Relaxed point defects in CaZnO2 (Pnma)

Each is one defect in a periodic cell, named by the atoms that it adds and removes. Nearby atoms may have rearranged, and its site needn't be the most stable one. Unless it was free, the lattice is the bulk crystal's, which may come from another functional.

Ca in place of one O atom (Ca25O47Zn24, charge +2), loosely relaxed in r2SCAN:
96
Lattice="-5.5784 -9.5508 0 5.5784 -9.5508 0 -5.5784 0 10.7088" pbc="T T T"
O -1.831 -10.299 0.001
O -1.401 -16.655 0.237
O -1.392 -13.478 0.222
O -1.378 -4.076 0.214
O 3.964 -10.386 0.309
O -1.236 -7.279 0.385
Zn -2.747 -8.438 0.54
Zn -2.049 -15.046 1.206
Zn -2.073 -11.931 1.191
Zn 3.785 -8.68 1.278
Zn -1.982 -5.624 1.288
Zn -1.802 -2.557 1.302
Ca 1.6 -10.488 1.389
Ca 0.728 -13.459 1.508
Ca 0.938 -7.037 1.547
Ca 0.627 -16.561 1.568
Ca -4.746 -10.367 1.615
Ca 0.778 -3.981 1.574
Ca -0.797 -9.379 1.72
O -2.901 -8.851 2.446
O -0.43 -11.494 2.504
O 2.353 -8.713 2.576
O -3.395 -5.608 2.635
O -3.35 -15.091 2.658
O 2.337 -12.072 2.67
O -3.307 -11.964 2.681
O -5.981 -8.719 2.743
O -0.605 -14.993 2.754
O -0.574 -5.541 2.766
O -0.502 -2.356 2.758
Ca -2.101 -16.678 3.891
Ca -2.133 -13.555 3.909
Ca -2.148 -7.146 3.92
Ca -2.096 -4.034 3.912
Ca -2.059 -0.806 3.913
Ca -2.252 -10.395 4.071
Zn 0.594 -8.665 4.137
Zn 0.667 -11.801 4.154
Zn 0.684 -5.662 4.236
Zn -4.876 -5.523 4.202
Zn -4.937 -12.005 4.292
Zn -5.066 -8.72 4.419
O -4.26 -3.912 5.131
O -4.065 -16.701 5.207
O -4.185 -13.568 5.176
O -4.264 -10.353 5.178
O 1.467 -10.305 5.152
O -4.206 -7.137 5.157
O -6.89 -11.979 5.534
O -1.318 -11.937 5.521
O -1.366 -15.112 5.585
O -6.864 -8.737 5.557
O -1.402 -5.589 5.598
O -1.56 -8.775 5.685
Zn -6.329 -13.562 6.595
Zn -0.707 -13.517 6.557
Zn -6.347 -10.391 6.574
Zn -0.756 -10.334 6.584
Zn -0.843 -7.192 6.58
Zn -6.357 -7.115 6.604
Ca -3.539 -18.314 6.84
Ca -3.528 -2.392 6.834
Ca -3.506 -15.11 6.855
Ca -3.525 -11.971 6.918
Ca -3.551 -8.75 6.916
Ca -3.537 -5.568 6.906
O -5.075 -16.718 7.943
O -4.995 -13.554 7.993
O -7.804 -10.357 7.988
O -5.008 -10.361 7.977
O 0.563 -10.356 8
O -5.022 -7.161 8
O -4.994 -3.988 8.004
O -2.19 -13.536 8.091
O -2.214 -10.376 8.099
O -2.261 -7.17 8.148
O -2.22 -3.969 8.096
O -7.818 -7.172 8.159
Ca -6.325 -8.771 9.118
Ca -6.37 -15.104 9.207
Ca -6.323 -11.953 9.184
Ca -0.753 -11.957 9.223
Ca -0.811 -8.769 9.19
Ca -6.296 -5.579 9.236
Zn -3.75 -16.601 9.358
Zn -3.597 -10.354 9.439
Zn -3.527 -13.559 9.51
Zn -9.144 -10.449 9.453
Zn -3.6 -7.205 9.548
Zn -3.572 -3.948 9.514
O -4.216 -11.973 10.422
O -4.206 -15.123 10.517
O -4.344 -8.806 10.522
O -9.993 -8.718 10.455
O -4.122 -5.565 10.521
O -4.276 -2.401 10.541

Ca in place of one O atom (Ca25O47Zn24, charge +4), loosely relaxed in r2SCAN:
96
Lattice="-5.5784 -9.5508 0 5.5784 -9.5508 0 -5.5784 0 10.7088" pbc="T T T"
O -1.466 -16.649 0.226
O 4.113 -10.416 0.228
O -1.298 -13.361 0.324
O -1.211 -10.179 0.329
O -1.212 -7.333 0.329
O -1.3 -4.153 0.327
Zn -2.586 -8.756 0.551
Zn 3.492 -8.757 1.104
Zn -1.994 -14.971 1.192
Zn -1.998 -2.543 1.195
Zn -1.905 -11.761 1.328
Ca 1.052 -10.521 1.283
Ca 1.051 -6.99 1.287
Zn -1.902 -5.753 1.334
Ca 0.824 -13.605 1.478
Ca 0.822 -3.905 1.478
Ca -4.941 -10.39 1.562
Ca -4.94 -7.12 1.562
Ca -0.783 -8.752 2.331
O -3.056 -8.756 2.494
O -3.398 -15.067 2.606
O 2.176 -11.992 2.608
O -3.366 -11.943 2.618
O -3.368 -5.566 2.62
O -0.62 -15.028 2.733
O -6.283 -8.755 2.708
O 1.781 -8.756 2.67
O -0.619 -2.481 2.735
O -0.558 -11.128 2.825
O -0.554 -6.38 2.831
Ca -2.152 -16.67 3.85
Ca -2.155 -0.838 3.845
Ca -2.214 -13.547 3.901
Ca -2.216 -3.961 3.901
Ca -2.426 -10.45 4.049
Ca -2.426 -7.059 4.05
Zn 0.637 -11.835 4.172
Zn 0.65 -5.664 4.166
Zn -5.062 -12.008 4.294
Zn -5.067 -5.496 4.293
Zn -5.226 -8.761 4.37
Zn 0.88 -8.751 4.471
O -4.27 -13.594 5.129
O -4.273 -3.911 5.127
O -4.066 -16.663 5.246
O 1.514 -10.393 5.244
O -4.377 -10.342 5.19
O -1.076 -8.757 5.163
O -4.386 -7.168 5.187
O -1.348 -15.107 5.547
O -1.432 -11.953 5.546
O -6.922 -11.947 5.541
O -1.437 -5.555 5.549
O -6.935 -8.756 5.575
Zn -0.685 -10.362 6.481
Zn -0.68 -7.15 6.477
Zn -6.294 -13.558 6.557
Zn -0.71 -13.498 6.561
Zn -6.305 -10.386 6.603
Zn -6.304 -7.123 6.599
Ca -3.462 -15.109 6.857
Ca -3.508 -11.972 6.918
Ca -3.59 -8.753 6.923
Ca -3.509 -5.535 6.918
Ca -3.463 -2.398 6.857
Ca -3.398 -18.304 6.956
O -4.982 -16.721 7.944
O -2.144 -10.306 7.95
O 0.596 -10.339 7.945
O -2.144 -7.202 7.95
O -4.956 -13.554 7.971
O -4.936 -10.352 8.017
O -4.937 -7.155 8.015
O -4.954 -3.953 7.975
O -2.146 -13.539 8.101
O -2.148 -3.967 8.102
O -7.723 -10.348 8.159
O -7.724 -7.161 8.159
Ca -0.73 -8.754 9.129
Ca -6.293 -15.105 9.177
Ca -0.714 -11.957 9.179
Ca -6.243 -11.941 9.226
Ca -6.172 -8.753 9.212
Ca -6.244 -5.569 9.228
Zn -3.624 -16.627 9.4
Zn -9.203 -10.436 9.401
Zn -3.387 -10.388 9.445
Zn -3.386 -7.121 9.446
Zn -3.501 -13.637 9.475
Zn -3.5 -3.873 9.479
O -4.013 -12.011 10.414
O -9.869 -8.755 10.436
O -4.016 -5.498 10.415
O -4.224 -15.165 10.505
O -3.889 -8.755 10.49
O -4.222 -2.345 10.508

Ca in place of one O atom (Ca25O47Zn24, charge +3, atomic moments summing to 0.6 μB), loosely relaxed in r2SCAN:
96
Lattice="-5.5784 -9.5508 0 5.5784 -9.5508 0 -5.5784 0 10.7088" pbc="T T T"
O -1.775 -10.273 0.033
O -1.382 -13.454 0.241
O -1.362 -4.082 0.223
O -1.454 -16.663 0.253
O 3.919 -10.378 0.332
O -1.224 -7.279 0.384
Zn -2.734 -8.448 0.556
Zn -2.056 -15.019 1.206
Zn -2.058 -11.894 1.199
Ca 1.584 -10.533 1.346
Zn 3.697 -8.676 1.298
Zn -2 -5.629 1.272
Zn -1.809 -2.567 1.301
Ca 0.728 -13.476 1.5
Ca 0.943 -6.989 1.484
Ca 0.595 -16.572 1.562
Ca -4.767 -10.367 1.622
Ca 0.776 -3.971 1.566
Ca -0.741 -9.314 1.737
O -0.419 -11.408 2.545
O -2.853 -8.842 2.468
O 2.191 -8.725 2.615
O -3.409 -5.609 2.624
O -3.364 -15.092 2.66
O 2.326 -12.08 2.67
O -3.312 -11.969 2.671
O -0.618 -14.994 2.758
O -6.055 -8.724 2.75
O -0.582 -5.623 2.763
O -0.511 -2.374 2.762
Ca -2.118 -16.671 3.894
Ca -2.143 -13.559 3.914
Ca -2.187 -7.122 3.922
Ca -2.101 -4.041 3.909
Ca -2.066 -0.826 3.912
Ca -2.267 -10.431 4.054
Zn 0.673 -11.856 4.155
Zn 0.674 -5.61 4.23
Zn -4.888 -5.53 4.201
Zn -4.958 -11.996 4.307
Zn 0.697 -8.707 4.254
Zn -5.093 -8.719 4.418
O -4.204 -7.147 5.146
O -4.251 -3.93 5.136
O -4.185 -13.558 5.178
O -4.261 -10.342 5.166
O 1.444 -10.319 5.152
O 1.454 -7.148 5.196
O -6.897 -11.972 5.536
O -1.312 -11.95 5.52
O -1.383 -15.129 5.582
O -1.402 -8.772 5.553
O -6.887 -8.741 5.556
O -1.403 -5.582 5.592
Zn -6.338 -13.557 6.601
Zn -0.72 -13.536 6.561
Zn -6.351 -10.387 6.583
Zn -0.733 -10.351 6.572
Zn -0.81 -7.175 6.568
Zn -6.358 -7.123 6.608
Ca -3.529 -2.399 6.85
Ca -3.524 -18.316 6.889
Ca -3.512 -15.111 6.863
Ca -3.524 -11.974 6.919
Ca -3.523 -8.749 6.885
Ca -3.535 -5.564 6.904
O -5.059 -16.722 7.955
O -4.998 -13.562 7.989
O -7.796 -10.36 8.01
O -4.991 -10.351 7.963
O 0.574 -10.352 8.004
O -5.005 -7.166 7.985
O -4.997 -3.982 8
O -2.192 -13.541 8.092
O -2.195 -10.356 8.062
O -2.237 -7.186 8.111
O -2.218 -3.969 8.102
O -7.811 -7.175 8.166
Ca -6.301 -8.768 9.122
Ca -6.371 -15.103 9.209
Ca -6.311 -11.951 9.187
Ca -0.753 -11.958 9.218
Ca -0.798 -8.768 9.197
Ca -6.287 -5.578 9.229
Zn -3.735 -16.598 9.376
Zn -3.576 -10.345 9.415
Zn -3.534 -13.575 9.501
Zn -9.132 -10.447 9.468
Zn -3.574 -7.203 9.521
Zn -3.572 -3.932 9.511
O -4.207 -11.98 10.392
O -4.217 -15.127 10.526
O -4.31 -8.796 10.518
O -9.987 -8.721 10.48
O -4.103 -5.557 10.5
O -4.275 -2.387 10.546

Zn in place of one O atom (Ca24O47Zn25, charge +2), loosely relaxed in r2SCAN:
96
Lattice="-5.5784 -9.5508 0 5.5784 -9.5508 0 -5.5784 0 10.7088" pbc="T T T"
O -1.396 -16.683 0.219
O -1.403 -13.469 0.216
O 4.186 -10.374 0.218
O -1.403 -4.04 0.215
O -1.271 -10.261 0.334
O -1.274 -7.247 0.333
Zn -2.522 -8.755 0.555
Zn -2.039 -15.058 1.187
Zn 3.565 -8.754 1.155
Zn -2.035 -2.448 1.185
Zn -2.025 -11.875 1.253
Zn -2.028 -5.635 1.252
Ca 0.923 -10.435 1.434
Ca 0.919 -7.074 1.437
Ca 0.708 -13.538 1.532
Ca 0.707 -3.968 1.533
Ca -4.899 -10.394 1.551
Ca -4.901 -7.115 1.551
Zn -1.025 -8.761 2.361
O -2.988 -8.756 2.5
O -3.38 -15.099 2.625
O 2.203 -11.959 2.622
O -3.42 -11.942 2.639
O 2.255 -8.754 2.597
O -3.423 -5.565 2.639
O -0.623 -15.105 2.732
O -0.603 -11.881 2.743
O -6.072 -8.753 2.737
O -0.607 -5.627 2.741
O -0.62 -2.401 2.737
Ca -2.105 -16.701 3.836
Ca -2.106 -13.533 3.845
Ca -2.107 -3.975 3.843
Ca -2.105 -0.806 3.835
Ca -2.273 -10.481 4.026
Ca -2.276 -7.029 4.023
Zn 0.699 -8.76 4.059
Zn -4.963 -11.99 4.238
Zn 0.697 -11.907 4.169
Zn 0.693 -5.603 4.166
Zn -4.965 -5.516 4.23
Zn -5.104 -8.758 4.397
O 1.385 -10.313 5.119
O 1.375 -7.199 5.119
O -4.208 -13.559 5.155
O -4.27 -10.358 5.181
O -4.277 -7.15 5.177
O -4.208 -3.952 5.155
O -1.347 -15.122 5.548
O -6.918 -11.937 5.546
O -1.452 -8.753 5.541
O -1.399 -11.952 5.593
O -6.896 -8.756 5.566
O -1.411 -5.553 5.59
Zn -0.722 -10.329 6.52
Zn -0.719 -7.171 6.51
Zn -6.296 -13.539 6.568
Zn -0.716 -13.527 6.569
Zn -6.297 -10.38 6.599
Zn -6.291 -7.129 6.592
Ca -3.47 -18.305 6.827
Ca -3.479 -15.114 6.832
Ca -3.48 -2.394 6.833
Ca -3.496 -11.967 6.915
Ca -3.485 -8.752 6.911
Ca -3.497 -5.541 6.915
O -4.974 -16.716 7.929
O 0.607 -10.341 7.932
O -4.957 -13.541 7.991
O -4.943 -10.354 8.005
O -4.943 -7.153 8.003
O -4.957 -3.966 7.993
O -2.166 -13.556 8.089
O -7.737 -10.338 8.122
O -2.157 -10.349 8.069
O -7.737 -7.17 8.12
O -2.157 -7.157 8.069
O -2.166 -3.95 8.089
Ca -6.286 -15.106 9.189
Ca -0.706 -11.952 9.189
Ca -6.254 -11.938 9.225
Ca -6.172 -8.752 9.196
Ca -0.726 -8.752 9.168
Ca -6.256 -5.571 9.224
Zn -3.614 -16.631 9.388
Zn -9.191 -10.431 9.39
Zn -3.477 -13.574 9.529
Zn -3.454 -10.366 9.506
Zn -3.452 -7.143 9.507
Zn -3.476 -3.935 9.532
O -9.814 -8.755 10.429
O -4.174 -15.148 10.513
O -4.098 -11.964 10.492
O -4.046 -8.754 10.493
O -4.101 -5.545 10.492
O -4.172 -2.36 10.516

Zn in place of one O atom (Ca24O47Zn25, charge +4), loosely relaxed in r2SCAN:
96
Lattice="-5.5784 -9.5508 0 5.5784 -9.5508 0 -5.5784 0 10.7088" pbc="T T T"
O -1.412 -16.694 0.207
O -1.217 -13.578 0.202
O 4.166 -10.325 0.233
O -1.259 -10.202 0.151
O -1.218 -7.058 0.202
O -1.395 -3.976 0.226
Zn -2.603 -12.498 0.738
Zn -2.332 -8.457 0.767
Zn -2.073 -15.129 1.198
Zn 3.496 -11.947 1.174
Zn 3.423 -8.719 1.156
Zn -2.132 -5.557 1.177
Ca 0.905 -10.391 1.408
Ca 0.776 -7.062 1.444
Ca 0.584 -16.615 1.519
Ca 0.71 -13.487 1.564
Ca -4.972 -10.348 1.553
Ca 0.536 -4.024 1.595
Zn -1.849 -10.623 1.896
O -3.312 -11.891 2.456
O -3.416 -15.064 2.612
O 2.199 -11.921 2.634
O -2.701 -8.958 2.592
O -3.438 -5.605 2.626
O -0.647 -15.046 2.742
O -6.186 -8.716 2.725
O 1.94 -8.729 2.703
O -0.544 -11.655 2.827
O -0.627 -5.676 2.764
O -0.605 -2.379 2.756
Ca -2.103 -13.468 3.822
Ca -2.148 -3.992 3.848
Ca -2.16 -16.635 3.865
Ca -2.158 -7.095 3.879
Ca -2.134 -0.794 3.862
Zn -4.94 -5.554 4.215
Zn 0.688 -5.548 4.213
Zn 0.728 -11.882 4.251
Ca -2.304 -10.368 4.344
Zn -5.102 -11.965 4.355
Zn -5.172 -8.699 4.392
Zn 0.781 -8.738 4.359
O -4.145 -13.482 5.12
O -4.165 -7.186 5.112
O -4.19 -3.963 5.135
O -4.142 -16.646 5.207
O -4.346 -10.316 5.21
O 1.474 -10.347 5.248
O -1.05 -8.735 5.355
O -1.327 -15.112 5.531
O -6.894 -11.929 5.558
O -1.334 -11.922 5.635
O -6.9 -8.717 5.566
O -1.345 -5.55 5.553
Zn -0.719 -13.539 6.547
Zn -0.654 -7.121 6.535
Zn -6.308 -13.538 6.591
Zn -6.275 -10.338 6.603
Zn -0.592 -10.338 6.591
Zn -6.321 -7.098 6.608
Ca -3.46 -5.561 6.811
Ca -3.414 -18.276 6.919
Ca -3.46 -15.076 6.853
Ca -3.484 -11.956 6.949
Ca -3.535 -8.703 6.948
Ca -3.435 -2.377 6.883
O -4.967 -3.953 7.942
O -4.943 -16.711 7.994
O -4.944 -13.524 7.983
O -4.907 -10.312 8.023
O -2.122 -10.281 8.014
O 0.664 -10.308 8.047
O -2.134 -7.16 8.023
O -4.921 -7.112 7.981
O -2.157 -13.518 8.098
O -7.692 -10.326 8.104
O -7.724 -7.137 8.119
O -2.153 -3.965 8.097
Ca -6.258 -15.101 9.177
Ca -6.195 -11.91 9.205
Ca -0.708 -11.925 9.18
Ca -6.171 -8.705 9.175
Ca -0.697 -8.726 9.193
Ca -6.274 -5.535 9.193
Zn -3.618 -4.057 9.343
Zn -3.571 -16.621 9.436
Zn -3.476 -13.543 9.53
Zn -9.075 -10.319 9.468
Zn -3.412 -10.328 9.491
Zn -3.419 -7.103 9.501
O -4.164 -2.39 10.45
O -4.108 -15.115 10.55
O -4.055 -11.921 10.496
O -3.967 -8.715 10.541
O -4.077 -5.522 10.52
O -9.665 -8.719 10.574

Zn in place of one O atom (Ca24O47Zn25, charge -2), loosely relaxed in r2SCAN:
96
Lattice="-5.5784 -9.5508 0 5.5784 -9.5508 0 -5.5784 0 10.7088" pbc="T T T"
O -1.408 -16.708 0.171
O -1.398 -13.531 0.207
O 4.173 -10.351 0.172
O -1.405 -10.347 0.232
O -1.406 -7.162 0.233
O -1.397 -3.976 0.206
Zn 3.506 -8.756 1.125
Zn -2.111 -15.125 1.158
Zn -2.131 -11.959 1.154
Zn 3.47 -11.933 1.158
Zn -2.074 -8.756 1.205
Zn -2.127 -5.548 1.155
Ca 0.668 -13.504 1.546
Ca -4.897 -10.35 1.49
Ca -4.896 -7.157 1.489
Ca 0.668 -4.001 1.545
Ca 0.666 -10.344 1.553
Ca 0.666 -7.164 1.554
O -3.424 -15.154 2.59
O -3.445 -12.004 2.606
O 2.156 -11.902 2.589
O -3.429 -8.753 2.586
O 2.2 -8.754 2.566
O -3.445 -5.503 2.605
O -0.621 -15.122 2.687
O -6.161 -8.754 2.673
O -0.62 -2.386 2.687
O -0.632 -11.954 2.756
O -0.643 -8.754 2.821
O -0.633 -5.553 2.754
Ca -1.989 -16.719 3.782
Ca -2.144 -13.599 3.824
Ca -2.204 -10.483 3.767
Ca -2.203 -7.024 3.765
Ca -2.149 -3.906 3.823
Ca -1.986 -0.791 3.782
Zn -4.949 -11.987 4.211
Zn 0.714 -11.771 4.206
Zn -4.877 -8.756 4.194
Zn 0.986 -8.759 4.171
Zn 0.717 -5.733 4.201
Zn -4.948 -5.523 4.209
O -3.779 -16.66 5.124
O -4.238 -10.379 5.141
O 1.805 -10.401 5.129
O -4.24 -7.129 5.141
O -4.307 -13.605 5.158
O -4.312 -3.901 5.158
Zn -0.999 -8.752 5.411
O -1.265 -15.148 5.524
O -6.843 -11.907 5.524
O -6.802 -8.752 5.5
O -1.642 -12.211 5.564
O -1.643 -5.288 5.563
Zn -0.647 -13.565 6.525
Zn -6.219 -13.486 6.52
Zn -0.791 -10.684 6.503
Zn -6.288 -10.324 6.548
Zn -6.275 -7.179 6.543
Zn -0.792 -6.813 6.497
Ca -3.527 -18.302 6.83
Ca -3.411 -15.127 6.851
Ca -3.523 -11.96 6.886
Ca -3.537 -8.751 6.905
Ca -3.523 -5.542 6.886
Ca -3.413 -2.38 6.856
O -4.968 -16.613 7.977
O -4.959 -13.503 8.01
O 0.611 -10.442 7.981
O -4.976 -10.341 8.011
O -4.974 -7.163 8.013
O -4.96 -4 8.012
O -2.162 -13.562 8.123
O -2.195 -10.393 8.108
O -7.742 -10.326 8.088
O -7.74 -7.179 8.087
O -2.195 -7.109 8.106
O -2.162 -3.941 8.124
Ca -0.696 -8.751 9.065
Ca -6.272 -15.093 9.206
Ca -0.695 -11.963 9.209
Ca -6.278 -11.927 9.203
Ca -6.292 -8.752 9.199
Ca -6.278 -5.58 9.202
Zn -3.507 -13.531 9.521
Zn -9.116 -10.354 9.483
Zn -3.507 -10.351 9.545
Zn -9.115 -7.154 9.48
Zn -3.504 -7.154 9.547
Zn -3.506 -3.979 9.523
O -4.131 -15.117 10.536
O -4.172 -11.941 10.523
O -9.764 -8.753 10.462
O -4.176 -8.752 10.522
O -4.173 -5.565 10.525
O -4.131 -2.391 10.538

Zn in place of one O atom (Ca24O47Zn25, charge +3, atomic moments summing to 0.7 μB), loosely relaxed in r2SCAN:
96
Lattice="-5.5784 -9.5508 0 5.5784 -9.5508 0 -5.5784 0 10.7088" pbc="T T T"
O -1.452 -16.677 0.221
O -1.396 -13.44 0.225
O 4.127 -10.384 0.222
O -1.396 -4.069 0.225
O -1.253 -10.167 0.464
Zn -2.656 -8.751 0.477
O -1.251 -7.34 0.465
Zn -2.025 -15.032 1.194
Zn 3.496 -8.755 1.154
Zn -2.026 -2.478 1.195
Zn -2.019 -11.868 1.262
Zn -2.017 -5.641 1.265
Ca 0.968 -10.481 1.43
Ca 0.966 -7.028 1.433
Ca 0.718 -13.539 1.537
Ca 0.719 -3.965 1.536
Ca -4.948 -10.4 1.559
Ca -4.95 -7.105 1.559
Zn -1.041 -8.761 2.083
O -2.98 -8.754 2.482
O -3.366 -15.08 2.63
O 2.211 -11.979 2.63
O -3.42 -11.938 2.633
O 2.119 -8.755 2.647
O -3.421 -5.57 2.634
O -0.624 -15.088 2.743
O -0.587 -11.819 2.746
O -6.148 -8.753 2.738
O -0.585 -5.684 2.748
O -0.623 -2.418 2.744
Ca -2.123 -16.688 3.859
Ca -2.103 -13.525 3.859
Ca -2.105 -3.984 3.857
Ca -2.124 -0.821 3.858
Ca -2.262 -10.463 3.977
Ca -2.261 -7.045 3.975
Zn -4.949 -11.978 4.231
Zn 0.698 -11.93 4.182
Zn 0.659 -8.761 4.193
Zn 0.707 -5.582 4.179
Zn -4.945 -5.54 4.226
Zn -5.126 -8.757 4.389
O 1.401 -10.345 5.15
O -4.205 -13.545 5.164
O -4.249 -10.341 5.16
O -4.25 -7.172 5.162
O 1.396 -7.17 5.15
O -4.208 -3.969 5.16
O -1.216 -8.752 5.363
O -1.346 -15.133 5.567
O -1.392 -11.952 5.573
O -6.919 -11.931 5.562
O -6.905 -8.757 5.586
O -1.398 -5.557 5.574
Zn -0.688 -10.353 6.494
Zn -0.676 -7.151 6.491
Zn -6.287 -13.54 6.563
Zn -0.706 -13.526 6.561
Zn -6.302 -10.379 6.61
Zn -6.299 -7.136 6.609
Ca -3.466 -15.1 6.84
Ca -3.469 -2.408 6.839
Ca -3.458 -18.304 6.867
Ca -3.489 -11.96 6.9
Ca -3.511 -8.753 6.896
Ca -3.488 -5.547 6.9
O -4.969 -16.712 7.936
O 0.606 -10.343 7.933
O -4.956 -13.545 7.993
O -4.94 -10.345 8.005
O -2.152 -10.327 8.019
O -4.939 -7.162 8.007
O -2.15 -7.177 8.018
O -4.956 -3.962 7.993
O -2.159 -13.546 8.093
O -2.161 -3.958 8.094
O -7.724 -10.332 8.18
O -7.724 -7.174 8.183
Ca -0.756 -8.752 9.144
Ca -6.301 -15.104 9.185
Ca -6.236 -11.952 9.217
Ca -0.721 -11.953 9.183
Ca -6.148 -8.753 9.226
Ca -6.236 -5.554 9.217
Zn -3.644 -16.6 9.387
Zn -9.224 -10.449 9.383
Zn -3.482 -13.581 9.522
Zn -3.428 -10.373 9.495
Zn -3.425 -7.137 9.497
Zn -3.484 -3.925 9.524
O -9.923 -8.751 10.422
O -4.191 -15.146 10.528
O -4.102 -11.969 10.475
O -4.001 -8.754 10.509
O -4.102 -5.538 10.475
O -4.188 -2.354 10.526

Zn in place of one O atom (Ca24O47Zn25, charge -1, atomic moments summing to 0.5 μB), loosely relaxed in r2SCAN:
96
Lattice="-5.5784 -9.5508 0 5.5784 -9.5508 0 -5.5784 0 10.7088" pbc="T T T"
O -1.408 -16.705 0.174
O -1.403 -13.525 0.21
O 4.172 -10.352 0.173
O -1.399 -10.339 0.246
O -1.4 -7.168 0.249
O -1.403 -3.98 0.211
Zn 3.52 -8.755 1.126
Zn -2.103 -15.121 1.161
Zn -2.135 -11.954 1.156
Zn 3.474 -11.935 1.161
Zn -2.076 -8.755 1.207
Zn -2.131 -5.551 1.158
Ca 0.666 -13.504 1.532
Ca -4.888 -10.351 1.49
Ca 0.67 -10.342 1.541
Ca -4.889 -7.155 1.49
Ca 0.67 -7.165 1.543
Ca 0.666 -4.002 1.533
O -3.417 -15.152 2.589
O -3.452 -12.013 2.6
O 2.161 -11.904 2.589
O -3.412 -8.752 2.589
O 2.211 -8.753 2.558
O -3.452 -5.492 2.601
O -0.621 -15.118 2.689
O -6.153 -8.753 2.678
O -0.621 -2.388 2.69
O -0.627 -11.95 2.75
O -0.628 -5.556 2.753
O -0.617 -8.753 2.903
Ca -1.986 -16.715 3.787
Ca -2.139 -13.582 3.827
Ca -2.209 -10.489 3.764
Ca -2.209 -7.015 3.764
Ca -2.141 -3.92 3.827
Ca -1.985 -0.79 3.787
Zn 1.007 -8.759 4.139
Zn -4.945 -11.984 4.205
Zn 0.716 -11.819 4.176
Zn -4.871 -8.757 4.187
Zn 0.724 -5.692 4.173
Zn -4.944 -5.528 4.202
O -3.839 -16.67 5.09
O -4.234 -10.379 5.135
O 1.739 -10.395 5.093
O -4.238 -7.131 5.136
O -4.303 -13.597 5.161
O -4.307 -3.913 5.161
Zn -0.974 -8.75 5.438
O -1.282 -15.158 5.527
O -6.855 -11.895 5.525
O -6.829 -8.751 5.509
O -1.605 -12.203 5.573
O -1.609 -5.296 5.572
Zn -0.652 -13.581 6.535
Zn -6.227 -13.473 6.532
Zn -0.799 -10.672 6.535
Zn -6.282 -7.18 6.549
Zn -0.801 -6.828 6.53
Zn -6.295 -10.321 6.553
Ca -3.546 -18.302 6.823
Ca -3.422 -15.126 6.848
Ca -3.424 -2.381 6.85
Ca -3.518 -11.959 6.88
Ca -3.532 -8.753 6.892
Ca -3.518 -5.546 6.88
O -4.965 -16.595 7.984
O -4.962 -13.497 8.009
O 0.615 -10.46 7.987
O -4.979 -10.336 8.002
O -4.977 -7.168 8.005
O -4.963 -4.007 8.01
O -2.167 -13.566 8.123
O -2.197 -10.393 8.11
O -7.751 -10.321 8.086
O -7.749 -7.183 8.086
O -2.197 -7.111 8.11
O -2.167 -3.937 8.122
Ca -0.69 -8.752 9.061
Ca -6.272 -15.086 9.218
Ca -0.694 -11.97 9.218
Ca -6.281 -11.921 9.205
Ca -6.29 -8.752 9.204
Ca -6.281 -5.584 9.206
Zn -3.539 -16.702 9.481
Zn -3.51 -13.524 9.519
Zn -9.119 -10.359 9.48
Zn -3.508 -10.349 9.539
Zn -3.505 -7.159 9.543
Zn -3.509 -3.985 9.519
O -4.123 -15.114 10.533
O -4.17 -11.935 10.52
O -9.756 -8.754 10.457
O -4.172 -8.754 10.518
O -4.171 -5.572 10.522
O -4.122 -2.394 10.533
